Relaxed surfaces of Gd2Ni3 (Cmce)

Miller indices refer to the conventional cell with roughly a = 5.1 Å, b = 9.2 Å, c = 7.6 Å. A slab's termination, or an adsorbate's site, needn't be the most stable one. Unless it was free, the lattice is the bulk crystal's, which may come from another functional.

A (131) slab (20 Gd and 30 Ni atoms, net moment 147.1 μB), relaxed in r2SCAN:
50
Lattice="8.8781 0 0 4.3166 7.9536 0 0 0 26.6853" pbc="T T F"
Ni 0.837 0.58 8.025
Gd 5.352 1.778 8.013
Gd 10.973 5.789 7.984
Ni 6.019 4.462 8.095
Gd 7.457 6.951 8.467
Gd 8.519 3.069 8.622
Ni 2.586 2.023 8.674
Ni 4.648 6.333 8.773
Ni 7.556 0.17 8.948
Ni 3.892 4.019 9.111
Ni 9.738 7.618 10.021
Ni 10.657 3.623 10.248
Gd 0.966 0.704 10.641
Ni 9.102 5.382 10.629
Gd 6.23 4.644 10.697
Ni 6.898 1.47 10.802
Gd 4.043 2.014 11.137
Gd 11.98 6.02 11.077
Ni 7.609 7.139 11.38
Ni 8.498 3.152 11.515
Ni 5.427 6.706 12.701
Ni 6.364 2.696 12.808
Gd 9.894 7.813 12.972
Gd 10.739 3.715 13.184
Ni 2.648 0.499 13.343
Ni 4.806 4.476 13.343
Gd 7.751 5.236 13.501
Gd 8.597 1.138 13.714
Ni 12.127 6.256 13.877
Ni 4.186 2.245 13.984
Ni 9.993 5.799 15.17
Ni 2.003 1.812 15.305
Gd 5.57 6.937 15.548
Gd 6.511 2.931 15.608
Ni 11.592 7.481 15.884
Gd 4.33 0.294 16.045
Gd 3.383 4.307 15.988
Ni 9.388 3.569 16.056
Ni 7.833 5.328 16.437
Ni 8.753 1.333 16.665
Ni 5.72 4.932 17.574
Ni 6.618 0.827 17.738
Ni 4.965 2.618 17.912
Ni 7.027 6.928 18.012
Gd 9.971 5.882 18.063
Gd 2.156 2 18.219
Ni 3.594 4.489 18.59
Ni 4.459 0.418 18.66
Gd 7.518 3.162 18.702
Gd 4.26 7.173 18.672
